Relaxed structures: amorphous SiO2/HfO2 with an oxide layer of 75% Dy and 25% V

Each slab has the added oxide between SiO2 below and HfO2 above. Learned potentials melted, quenched and relaxed it. DFT then relaxed only its middle, for up to 12 steps.

A slab (Dy6Hf24O110Si24V2), relaxed in r2SCAN:
166
Lattice="10.5 0 0 0 10.5 0 0 0 30" pbc="T T F"
O 6.931 1.698 5.439
O 6.355 4.455 5.669
O 7.755 9.486 5.664
O 8.863 3.273 5.788
O 6.727 7.056 5.939
O 9.401 7.14 6.026
Si 7.271 3.165 6.083
Si 6.895 0.259 6.241
O 5.298 10.439 6.243
O 0.881 2.665 6.277
Si 8.002 7.991 6.325
O 4.234 6.1 6.354
Si 5.842 5.8 6.484
O 1.516 6.285 6.492
O 3.029 1.208 6.861
Si 10.006 3.238 6.926
O 3.01 3.944 6.884
Si 10.464 6.344 7.033
Si 2.876 5.554 7.077
Si 2.219 2.569 7.195
Si 4.367 0.51 7.447
O 10.113 4.796 7.372
O 7.133 3.147 7.696
O 7.339 0.576 7.8
O 8.03 8.326 7.91
O 6.109 5.636 8.072
O 9.803 2.257 8.244
O 5.075 1.674 8.349
O 4.183 9.731 8.409
O 10.271 7.116 8.457
Si 6.678 1.872 8.567
O 2.779 5.827 8.677
O 1.797 2.549 8.775
Si 8.895 7.682 9.115
Si 0.373 2.828 9.455
Si 6.224 6.279 9.521
O 5.127 7.476 9.579
O 0.603 4.42 9.848
O 7.794 6.668 9.817
Si 4.74 9.038 9.77
Si 1.948 5.359 10.037
O 7.051 2.022 10.146
O 9.329 8.802 10.17
O 6.101 9.648 10.416
O 5.738 5.078 10.472
O 0.132 2.008 10.788
O 3.068 4.553 10.883
O 1.479 6.623 10.946
O 3.607 9.293 10.867
O 4.843 2.743 11.356
Si 4.587 4.362 11.35
Si 6.314 2.077 11.601
O 1.533 10.374 11.629
Si 9.256 9.057 11.761
Si 0.383 0.941 11.963
Si 6.348 9.545 12.046
O 9.513 0.109 12.1
Si 2.857 9.655 12.246
O 7.774 8.821 12.329
O 6.324 0.662 12.392
Si 1.186 7.2 12.441
O 10.328 8.083 12.46
O 6.904 3.173 12.713
O 4.827 5.035 12.81
O 5.34 8.582 12.842
O 2.482 8.154 12.883
O 3.459 0.054 13.421
O 0.7 1.662 13.352
O 1.107 6.136 13.614
Dy 4.726 6.865 13.939
V 5.912 3.657 14.112
O 4.124 3.146 14.28
O 9.105 3.033 14.848
O 6.293 5.127 14.91
O 1.663 3.686 15.139
Dy 3.941 0.965 15.23
Hf 0.499 1.957 15.232
O 6.356 2.516 15.236
O 5.969 0.015 15.334
Si 3.223 3.99 15.412
O 3.37 5.618 15.436
Dy 1.101 6.223 15.671
O 5.956 7.7 15.705
O 9.331 5.685 15.865
O 1.803 0.662 16.03
O 9.674 0.645 16.188
V 9.151 4.047 16.167
O 0.701 8.238 16.238
Si 5.78 9.213 16.258
Dy 7.589 1.206 16.642
O 3.705 3.185 16.724
O 4.276 9.376 16.871
O 0.026 3.366 16.963
Dy 6.768 6.005 16.994
O 7.736 3.761 17.127
Hf 0.547 9.846 17.189
O 6.943 9.6 17.361
O 8.375 6.784 18.419
O 2.63 6.911 18.408
O 5.984 1.956 18.63
O 5.842 4.766 18.592
O 5.722 7.519 18.635
O 2.022 9.63 18.613
O 9.419 9.601 18.629
O 8.967 1.864 18.731
Hf 3.741 8.508 18.674
O 1.989 1.816 18.783
Dy 3.829 3.367 18.891
Hf 0.377 3.056 19
Hf 7.677 8.617 18.96
O 1.74 4.456 19.218
Hf 7.462 3.439 19.267
O 9.37 4.389 19.37
O 4.169 10.074 19.966
Hf 2.225 0.498 20.244
Hf 2.258 6.127 20.206
Hf 9.274 0.569 20.324
Hf 5.685 0.876 20.331
Hf 5.603 6.091 20.254
Hf 9.017 6.103 20.297
O 7.343 10.137 20.262
O 3.977 4.95 20.429
O 7.278 4.923 20.649
O 0.365 6.887 20.632
O 3.947 2.027 20.716
O 3.873 7.489 20.669
O 7.459 7.485 20.746
O 0.477 10.176 20.678
O 0.221 2.202 20.783
O 7.361 2.164 20.828
O 2.14 0.978 22.413
O 5.643 0.979 22.412
O 9.138 0.972 22.41
O 2.134 6.227 22.41
O 5.641 6.229 22.408
O 9.143 6.222 22.408
O 2.141 3.503 22.601
O 5.64 3.505 22.599
O 9.14 3.498 22.604
O 9.142 8.749 22.601
O 2.14 8.753 22.602
O 5.64 8.755 22.599
Hf 0.391 2.384 22.893
Hf 3.89 2.388 22.893
Hf 7.389 2.385 22.895
Hf 0.39 7.633 22.894
Hf 3.889 7.639 22.891
Hf 7.389 7.636 22.889
Hf 2.14 4.971 23.992
Hf 5.64 4.972 23.989
Hf 9.14 4.97 23.993
Hf 2.14 10.22 23.994
Hf 5.641 10.221 23.993
Hf 9.14 10.218 23.993
O 0.388 1.01 24.365
O 3.89 1.012 24.364
O 7.391 1.012 24.369
O 0.391 3.819 24.419
O 3.891 3.822 24.419
O 7.387 3.822 24.419
O 0.387 6.261 24.369
O 3.888 6.263 24.36
O 7.389 6.263 24.36
O 0.391 9.069 24.421
O 3.891 9.071 24.42
O 7.389 9.07 24.416

A slab (Dy6Hf24O110Si24V2), relaxed in r2SCAN:
166
Lattice="10.5 0 0 0 10.5 0 0 0 30" pbc="T T F"
O 0.493 5.216 5.43
O 2.573 7.153 5.617
O 10.473 7.84 5.872
O 10.097 2.412 6.033
Si 1.056 6.641 6.055
O 5.292 7.533 6.137
O 3.752 9.564 6.17
O 7.954 8.522 6.283
Si 0.107 3.94 6.422
O 7.368 5.939 6.497
Si 3.743 7.962 6.47
O 5.491 1.182 6.636
Si 6.806 7.455 6.753
Si 9.496 8.738 6.825
O 10.063 10.273 6.76
O 2.925 1.389 6.908
Si 4.159 0.345 7.062
Si 9.605 1.288 7.141
O 1.523 3.655 7.126
O 8.011 1.134 7.17
O 6.892 3.44 7.29
O 9.396 4.462 7.359
Si 7.82 4.749 7.523
Si 6.64 1.864 7.567
O 1.114 6.364 7.647
Si 2.595 2.684 7.799
O 3.295 7.754 8.034
O 3.906 3.559 8.118
O 6.683 7.696 8.365
O 9.544 8.254 8.386
O 10.08 1.79 8.635
O 5.128 5.672 8.586
O 4.412 10.347 8.598
Si 2.109 6.927 8.779
O 7.615 5.301 9.041
O 6.284 1.548 9.132
O 2.072 2.208 9.235
Si 4.027 4.717 9.239
Si 6.416 6.373 9.249
O 2.732 5.638 9.416
Si 5.646 0.153 9.678
Si 0.545 2.46 9.743
O 0.261 4.034 9.682
O 1.292 7.945 9.749
Si 10.16 7.808 9.804
O 7.015 9.739 9.767
O 9.912 6.311 10.277
O 4.079 4.125 10.743
O 6.155 6.757 10.819
Si 0.103 5.01 10.948
O 9.295 8.638 10.877
Si 8.144 9.754 10.938
O 8.924 0.63 11.037
O 5.126 0.087 11.238
O 0.307 2.103 11.304
O 1.575 5.305 11.56
Si 3.067 4.771 11.905
O 9.579 4.535 12.073
Si 9.558 1.554 12.212
Si 5.374 6.823 12.249
O 3.944 6.121 12.303
O 7.349 9.557 12.334
Si 5.779 9.863 12.573
O 5.146 8.355 12.752
O 8.206 2.199 12.866
O 2.853 3.744 13.077
O 6.386 5.944 13.277
O 0.242 7.059 13.32
O 10.333 0.952 13.525
Dy 8.822 5.861 13.458
O 5.723 0.344 13.888
O 5.521 3.413 14.019
Hf 6.943 1.97 14.391
Si 6.159 4.827 14.501
O 8.105 7.83 14.483
V 0.912 6.531 14.734
O 7.671 4.328 14.877
O 2.667 6.356 14.902
Dy 3.437 3.681 15.048
O 10.338 5.167 15.031
Si 10.222 1.054 15.146
O 8.719 1.689 15.513
O 5.09 5.428 15.555
O 5.584 8.378 15.738
O 0.098 10.145 15.784
O 3.213 1.714 15.934
O 0.581 2.234 15.896
O 0.451 7.61 15.893
V 7.301 7.884 15.908
Hf 3.983 7.173 16.206
O 6.208 1.778 16.294
Dy 4.645 0.193 16.396
Dy 9.474 3.695 16.375
O 2.99 8.995 16.436
O 7.489 6.327 16.646
O 2.335 4.13 16.835
O 7.949 9.023 16.996
Hf 1.123 9.116 17.132
Hf 2.059 2.202 17.565
O 3.357 6.717 17.973
O 0.265 3.542 18.227
O 0.846 0.363 18.26
O 3.578 0.9 18.318
Dy 6.77 2.153 18.399
O 5.532 4.02 18.353
O 8.223 4.085 18.422
O 5.713 7.379 18.355
O 0.638 7.526 18.393
O 5.977 10.483 18.416
Hf 6.832 5.608 18.509
Dy 1.772 5.324 18.597
Hf 7.117 8.823 18.886
O 2.763 3.258 19.223
O 8.131 6.932 19.351
O 8.678 1.746 19.521
O 8.828 9.358 19.668
O 3.348 9.009 19.809
Hf 4.493 0.117 19.898
Hf 10.194 0.35 19.932
Hf 9.71 3.531 19.891
Hf 4.28 7.293 19.901
Hf 4.387 3.93 20.03
Hf 9.964 7.502 19.974
O 5.481 2.071 20.338
O 0.138 5.499 20.289
O 3.203 5.629 20.278
O 5.834 5.6 20.396
O 0.537 2.119 20.518
O 5.842 8.993 20.49
O 0.612 9.11 20.562
O 4.565 0.321 22.106
O 9.816 0.318 22.102
O 4.565 3.825 22.108
O 9.817 3.819 22.098
O 4.564 7.321 22.109
O 9.814 7.319 22.099
O 1.845 0.318 22.306
O 7.095 0.317 22.292
O 1.846 3.816 22.302
O 7.095 3.817 22.294
O 1.845 7.319 22.304
O 7.092 7.315 22.3
Hf 0.732 2.067 22.587
Hf 5.98 2.067 22.584
Hf 0.733 5.567 22.584
Hf 5.978 5.565 22.591
Hf 0.731 9.067 22.587
Hf 5.98 9.067 22.586
Hf 3.319 0.317 23.694
Hf 8.566 0.315 23.684
Hf 3.317 3.817 23.695
Hf 8.568 3.815 23.683
Hf 3.317 7.318 23.696
Hf 8.569 7.314 23.685
O 2.172 2.068 24.119
O 4.615 2.071 24.06
O 7.422 2.065 24.107
O 9.863 2.07 24.058
O 2.172 5.568 24.115
O 4.615 5.568 24.07
O 7.423 5.563 24.113
O 9.864 5.565 24.055
O 2.174 9.068 24.118
O 4.617 9.07 24.064
O 7.423 9.068 24.108
O 9.864 9.064 24.058

A slab (Dy6Hf24O110Si24V2), relaxed in r2SCAN:
166
Lattice="10.5 0 0 0 10.5 0 0 0 29" pbc="T T F"
O 1.396 0.926 5.03
O 4.021 1.155 5.071
O 2.792 8.955 5.076
O 6.609 2.054 5.225
O 0.823 3.657 5.335
Si 2.76 0.124 5.49
O 9.337 1.757 5.477
O 4.261 6.503 5.527
O 4.731 3.863 5.6
Si 0.438 2.083 5.72
Si 5.057 2.26 5.758
O 1.676 6.366 5.924
Si 2.963 7.455 5.907
O 9.622 5.495 6.136
Si 7.914 2.068 6.23
Si 0.707 5.04 6.274
Si 5.08 5.308 6.325
O 6.716 5.609 6.338
O 8.079 3.522 6.934
Si 8.201 5.135 6.907
O 2.84 0.066 7.109
O 0.707 1.94 7.302
O 7.493 1.018 7.421
O 5.08 1.998 7.37
O 3.342 8.028 7.384
O 5.368 9.921 7.684
O 1.086 4.467 7.786
O 4.499 5.243 7.854
Si 3.788 9.513 7.877
Si 6.01 0.874 8.1
O 8.447 5.785 8.364
Si 0.792 3.009 8.505
O 2.089 2.619 9.369
Si 4.585 4.996 9.408
O 9.383 8.056 9.377
O 10.064 2.824 9.509
O 3.714 9.581 9.517
O 5.395 3.633 9.645
O 9.644 0.175 9.704
O 5.83 1.127 9.689
Si 9.041 6.486 9.752
O 5.303 6.254 9.996
O 3.156 4.829 10.225
Si 9.847 9.208 10.41
Si 9.571 1.609 10.48
O 10.339 5.889 10.492
Si 5.3 2.357 10.61
Si 2.617 3.343 10.684
O 8.052 2.119 10.783
O 7.778 6.518 10.815
O 0.953 9.047 10.81
O 5.865 8.435 10.871
Si 4.472 9.242 10.915
Si 6.25 6.872 11.133
O 3.758 2.299 11.196
O 4.888 0.039 11.824
O 3.294 8.481 11.774
O 9.077 9.107 11.82
O 10.182 1.419 11.949
O 5.997 2.768 12.015
O 1.742 3.595 11.99
Dy 1.373 5.84 12.074
Si 1.867 9.178 12.136
Si 7.484 2.242 12.281
O 5.78 6.275 12.558
O 1.954 0.097 12.863
O 7.229 0.741 12.918
Si 5.78 10.449 13.199
O 8.382 3.051 13.331
O 1.184 8.156 13.274
O 3.2 5.767 13.383
Dy 9.444 10.418 13.351
Dy 2.675 1.984 13.508
O 10.374 5.175 13.506
O 6.054 8.937 13.605
Si 4.768 5.795 13.757
V 9.871 3.695 14.104
O 4.811 0.713 14.272
O 5.25 4.375 14.413
O 0.714 2.668 14.46
Si 1.202 8.452 14.931
O 4.976 6.829 15.05
O 7.994 9.88 15.006
O 0.112 9.634 15.211
O 7.527 6.217 15.329
Hf 6.786 8.12 15.285
O 2.7 8.885 15.421
O 9.349 4.048 15.63
O 0.945 7.036 15.639
O 2.693 1.477 15.705
Hf 3.857 10.416 15.924
Hf 6.324 4.681 16.137
Dy 9.523 6.131 16.434
Dy 3.184 6.473 16.429
O 5.493 9.069 16.499
Hf 9.069 10.238 16.63
O 7.029 2.94 16.679
O 8.416 8.147 16.813
Dy 1.2 2.755 16.944
O 9.579 1.644 17.003
O 2.364 4.603 17.294
O 4.871 5.117 17.383
O 7.725 5.132 17.825
O 3.818 10.397 17.921
O 10.209 4.145 18.021
Hf 8.439 3.09 18.087
O 10.241 9.601 18.161
O 7.487 10.254 18.227
O 10.346 6.892 18.319
O 3.733 7.414 18.29
Hf 5.107 8.74 18.476
O 1.466 1.565 18.804
Hf 8.768 8.219 18.875
Hf 3.602 4.522 19.014
O 6.697 7.58 18.951
O 3.827 2.621 19.116
O 6.578 2.035 19.271
O 8.908 1.614 19.61
Hf 10.409 5.418 19.645
Hf 0.155 0.361 19.661
Hf 3.362 0.798 19.658
Hf 7.068 5.704 19.699
V 7.35 0.697 19.751
O 8.651 4.286 20.09
O 1.791 4.702 20.069
O 5.35 4.756 20.115
O 5.241 10.038 20.079
O 8.793 6.78 20.206
O 1.86 9.941 20.206
O 8.82 9.711 20.264
O 0.049 0.519 21.805
O 3.558 0.519 21.807
O 7.048 0.52 21.808
O 0.053 5.771 21.805
O 3.557 5.768 21.806
O 7.051 5.77 21.806
O 0.053 3.24 21.994
O 3.555 3.239 21.996
O 7.057 3.24 21.998
O 0.049 8.491 22.008
O 3.552 8.49 22.005
O 7.047 8.489 22.007
Hf 1.804 4.354 22.283
Hf 5.305 4.356 22.283
Hf 8.804 4.354 22.284
Hf 1.8 9.602 22.289
Hf 5.3 9.607 22.294
Hf 8.797 9.603 22.291
Hf 0.051 1.767 23.388
Hf 3.553 1.768 23.39
Hf 7.053 1.768 23.392
Hf 0.049 7.013 23.394
Hf 3.551 7.014 23.394
Hf 7.047 7.014 23.395
O 1.801 0.468 23.761
O 5.301 0.471 23.771
O 8.798 0.468 23.764
O 1.802 2.91 23.808
O 5.303 2.914 23.809
O 8.805 2.912 23.814
O 1.8 5.714 23.761
O 5.302 5.717 23.765
O 8.801 5.716 23.763
O 1.8 8.157 23.817
O 5.298 8.161 23.823
O 8.797 8.158 23.819

A slab (Dy6Hf24O110Si24V2), relaxed in r2SCAN:
166
Lattice="10.5 0 0 0 10.5 0 0 0 29" pbc="T T F"
O 1.267 0.123 5.157
O 2.345 2.781 5.329
O 0.49 7.967 5.261
O 6.557 0.323 5.351
O 9.202 10.196 5.398
O 3.813 0.568 5.469
O 9.549 5.747 5.649
Si 0.176 9.542 5.729
Si 2.338 1.19 5.786
O 1.743 5.409 5.814
O 5.148 8.707 5.758
O 7.135 4.186 5.975
O 4.388 4.452 6.042
Si 0.481 6.482 6.047
Si 5.132 10.328 6.014
O 7.004 6.656 6.07
Si 2.765 4.144 6.184
Si 7.849 10.387 6.282
Si 8.097 5.47 6.35
Si 6.256 7.944 6.689
Si 5.749 4.013 6.865
O 7.51 8.94 6.953
O 0.181 9.492 7.343
O 1.971 1.234 7.37
O 5.652 2.505 7.419
O 7.8 0.941 7.544
O 5.297 0.058 7.64
O 0.517 6.892 7.621
O 2.685 3.723 7.754
O 8.501 5.274 7.926
O 5.387 7.601 8.02
Si 6.307 1.23 8.191
O 5.978 4.854 8.256
Si 0.326 8.301 8.411
Si 2.272 2.344 8.499
Si 7.368 5.044 9.058
O 0.878 2.431 9.318
O 9.438 8.132 9.258
O 3.446 1.79 9.479
Si 4.979 8.236 9.55
O 1.474 8.503 9.506
O 4.194 9.695 9.617
O 6.026 1.198 9.756
O 7.514 3.732 9.988
Si 4.479 0.719 10.14
O 7.597 6.286 10.083
O 3.725 7.302 10.073
Si 9.024 7.099 10.43
O 10.151 5.908 10.519
Si 2.393 7.962 10.71
O 6.062 8.264 10.734
Si 0.707 2.753 10.891
O 1.578 4.122 11.06
O 9.681 3.209 11.267
Si 8.138 3.522 11.454
Si 0.813 5.438 11.532
O 1.862 6.662 11.631
O 4.461 0.726 11.727
O 1.145 1.588 11.851
O 8.777 7.719 11.862
O 2.337 8.979 11.962
O 7.408 2.423 12.387
Dy 6.819 7.128 12.471
O 7.618 4.739 12.575
O 0.292 5.163 13.036
Dy 0.988 10.445 13.082
O 4.831 8.055 13.243
Hf 4.936 10.034 13.196
O 9.368 10.341 13.532
Si 6.946 3.484 13.559
O 5.335 3.644 13.723
Dy 2.832 7.366 13.725
O 6.621 0.523 13.751
O 3.121 10.436 13.941
O 3.424 5.398 14.007
O 7.35 8.609 14.225
Si 7.959 10.156 14.226
Si 0.279 4.962 14.619
Si 4.722 4.829 14.728
O 5.894 5.979 14.872
O 1.243 8.86 14.869
O 7.391 3.162 15.067
O 1.072 3.621 15.161
O 9.341 5.029 15.226
O 1.104 6.303 15.171
O 5.117 9.88 15.42
O 1.27 0.838 15.616
O 8.015 0.26 15.78
Dy 5.959 1.498 15.88
V 0.449 7.757 15.917
Dy 6.078 7.905 15.92
Hf 3.142 10.016 15.872
O 3.614 7.872 16.003
O 4.382 4.13 16.186
O 9.303 7.777 16.186
V 0.88 2.302 16.317
O 3.826 1.196 16.656
O 9.806 2.261 16.919
Dy 8.318 4.29 16.891
O 1.061 8.027 17.465
O 7.228 6.202 17.613
Hf 8.428 0.578 17.689
O 7.414 2.464 17.704
O 1.93 2.57 17.677
O 2.069 5.795 17.676
O 7.681 9.092 17.845
O 6.139 0.503 17.862
Hf 3.255 4.195 17.908
Hf 3.29 7.467 17.966
O 2.807 9.616 18.004
O 9.741 5.523 18.302
Hf 8.818 7.452 18.277
O 10.118 10.248 18.337
O 5.179 8.098 18.387
O 4.41 5.735 18.624
Hf 3.427 1.038 18.664
O 4.476 2.848 18.823
Hf 6.239 9.515 19.337
Hf 6.278 2.183 19.393
Hf 0.897 5.882 19.403
Hf 6.209 5.939 19.364
Hf 1.009 9.36 19.352
O 7.029 4.16 19.739
O 10.195 7.716 19.678
O 7.648 0.618 19.839
O 2.155 4.345 19.795
O 2.263 7.568 19.783
O 4.872 0.492 19.905
O 1.976 0.575 19.911
O 7.385 7.581 19.874
O 0.967 2.374 21.514
O 6.213 2.38 21.52
O 0.958 5.878 21.518
O 6.21 5.874 21.505
O 0.96 9.369 21.52
O 6.213 9.37 21.513
O 3.491 2.373 21.713
O 8.74 2.377 21.708
O 3.484 5.874 21.706
O 8.738 5.877 21.717
O 3.488 9.372 21.708
O 8.739 9.378 21.721
Hf 2.376 0.623 21.999
Hf 7.627 0.627 22.004
Hf 2.374 4.123 21.997
Hf 7.623 4.127 21.998
Hf 2.37 7.624 22.002
Hf 7.626 7.626 21.998
Hf 4.959 2.374 23.102
Hf 10.21 2.376 23.097
Hf 4.961 5.873 23.09
Hf 10.209 5.875 23.105
Hf 4.959 9.371 23.095
Hf 10.211 9.375 23.107
O 1.004 0.625 23.47
O 3.813 0.622 23.526
O 6.252 0.623 23.471
O 9.064 0.632 23.532
O 1.004 4.127 23.47
O 3.812 4.125 23.523
O 6.253 4.13 23.47
O 9.062 4.124 23.527
O 1.003 7.626 23.48
O 3.812 7.623 23.522
O 6.252 7.62 23.466
O 9.061 7.627 23.532

A slab (Dy6Hf24O110Si24V2), relaxed in r2SCAN:
166
Lattice="10.5 0 0 0 10.5 0 0 0 30" pbc="T T F"
O 7.506 3.908 5.483
O 5.923 6.235 5.673
O 10.264 2.8 5.761
Si 6.281 4.722 6.244
Si 8.931 3.667 6.269
O 4.933 3.802 6.316
O 3.517 6.931 6.302
O 5.306 8.948 6.315
O 1.143 0.468 6.391
O 2.437 2.69 6.397
Si 5.055 7.336 6.538
O 4.754 1.205 6.609
O 9.44 5.187 6.579
Si 0.943 2.064 6.676
O 1.452 8.335 6.797
Si 3.985 2.627 6.946
O 1.377 5.684 7.122
Si 2.263 7.018 7.305
Si 4.836 10.209 7.273
Si 1.723 9.815 7.376
O 8.547 2.899 7.652
O 6.855 5.044 7.734
O 3.308 9.922 7.701
Si 10.419 5.594 7.8
O 5.298 7.05 8.126
O 0.447 2.175 8.246
O 3.798 2.827 8.55
O 10.167 6.987 8.577
O 5.816 10.239 8.579
Si 6.586 6.3 8.718
Si 9.658 3 8.831
O 7.691 7.498 8.783
O 1.031 9.946 8.797
O 2.628 7.058 8.885
O 10.247 4.505 8.983
Si 9.066 7.505 9.643
Si 3.461 2.475 10.126
Si 5.154 10.221 10.086
O 9.118 2.392 10.198
O 6.32 5.846 10.233
O 9.635 8.892 10.224
Si 3.1 7.708 10.286
O 4.204 8.896 10.264
Si 0.669 9.457 10.291
O 4.421 1.118 10.407
O 2.024 2.346 10.693
O 4.124 3.862 10.847
O 1.705 8.325 10.839
O 8.772 6.54 10.942
O 6.388 10.018 11.149
O 3.623 6.506 11.259
Si 7.423 5.741 11.396
O 0.698 0.03 11.508
Si 8.555 2.825 11.626
O 7.739 4.189 11.557
Si 3.378 4.967 11.713
O 1.723 4.917 11.918
O 7.599 1.683 12.172
Si 6.794 0.328 12.475
O 9.765 3.109 12.695
O 6.838 6.339 12.775
V 0.68 4.155 13.064
Si 0.946 10.324 13.08
O 5.405 0.809 13.207
O 3.919 4.701 13.271
O 7.803 9.952 13.44
O 2.519 0.25 13.61
O 0.759 8.789 13.612
O 10.269 0.687 13.84
O 10.347 5.289 14.05
Si 4.153 0.297 14.093
O 1.549 3.235 14.12
Si 6.873 5.921 14.346
Si 8.873 0.105 14.543
O 4.457 9.247 14.451
O 7.327 4.432 14.564
Dy 9.847 7.503 14.822
V 3.811 5.289 14.898
O 5.354 6.191 15.014
O 2.659 6.444 14.96
O 8.122 1.422 15.088
Dy 9.062 3.374 15.188
O 7.672 7.069 15.168
Dy 2.354 8.748 15.264
O 4.166 1.252 15.427
O 9.316 9.482 15.594
Dy 2.061 2.063 16.035
Dy 5.76 8.288 16.008
O 1.299 0.015 16.23
O 3.679 4.164 16.187
Dy 6.292 1.563 16.444
O 0.694 7.834 16.446
O 0.285 3.444 16.571
O 6.895 9.973 16.602
O 3.708 8.643 16.923
O 7.853 3.17 16.989
Hf 0.201 9.4 17.599
O 2.333 2.757 18.145
O 8.931 8.182 18.084
O 5.532 2.986 18.18
O 9.178 0.286 18.276
Hf 0.494 4.272 18.329
O 9.171 5.288 18.332
O 2.17 5.448 18.335
O 5.622 5.52 18.292
O 5.803 8.27 18.311
O 5.521 0.429 18.392
Hf 7.272 4.262 18.512
Hf 3.886 4.203 18.582
Hf 3.987 9.526 18.647
Hf 7.472 9.497 18.582
O 2.115 10.364 18.588
O 0.607 8.008 19.328
O 0.198 2.774 19.59
Hf 9.191 6.897 19.7
Hf 2.096 1.458 19.832
O 7.512 2.766 19.835
Hf 5.71 6.878 19.839
Hf 9.186 1.452 19.913
Hf 5.592 1.736 19.911
Hf 2.09 6.783 19.889
O 3.778 7.985 19.889
O 3.862 2.833 20.1
O 7.478 8.02 20.116
O 7.389 0.258 20.294
O 3.929 5.489 20.276
O 7.384 5.531 20.257
O 0.397 5.577 20.306
O 3.914 0.333 20.368
O 0.377 0.385 20.428
O 2.146 1.449 21.987
O 9.147 1.448 21.988
O 5.647 1.453 21.987
O 2.145 6.696 21.971
O 5.642 6.7 21.97
O 9.149 6.697 21.974
O 2.146 4.167 22.171
O 5.647 4.172 22.174
O 9.15 4.167 22.169
O 2.145 9.422 22.178
O 5.647 9.425 22.181
O 9.145 9.421 22.178
Hf 0.396 0.036 22.469
Hf 3.896 0.036 22.469
Hf 7.397 0.037 22.471
Hf 0.398 5.284 22.453
Hf 3.896 5.283 22.452
Hf 7.399 5.283 22.45
Hf 2.147 2.699 23.569
Hf 5.648 2.701 23.568
Hf 9.148 2.701 23.568
Hf 2.145 7.942 23.56
Hf 5.645 7.943 23.56
Hf 9.146 7.945 23.561
O 0.399 1.402 23.945
O 3.897 1.401 23.944
O 7.397 1.404 23.946
O 0.399 6.647 23.929
O 3.894 6.646 23.928
O 7.394 6.649 23.924
O 0.396 3.846 23.987
O 3.895 3.844 23.985
O 7.4 3.846 23.983
O 0.394 9.089 23.991
O 3.894 9.087 23.989
O 7.397 9.089 23.993
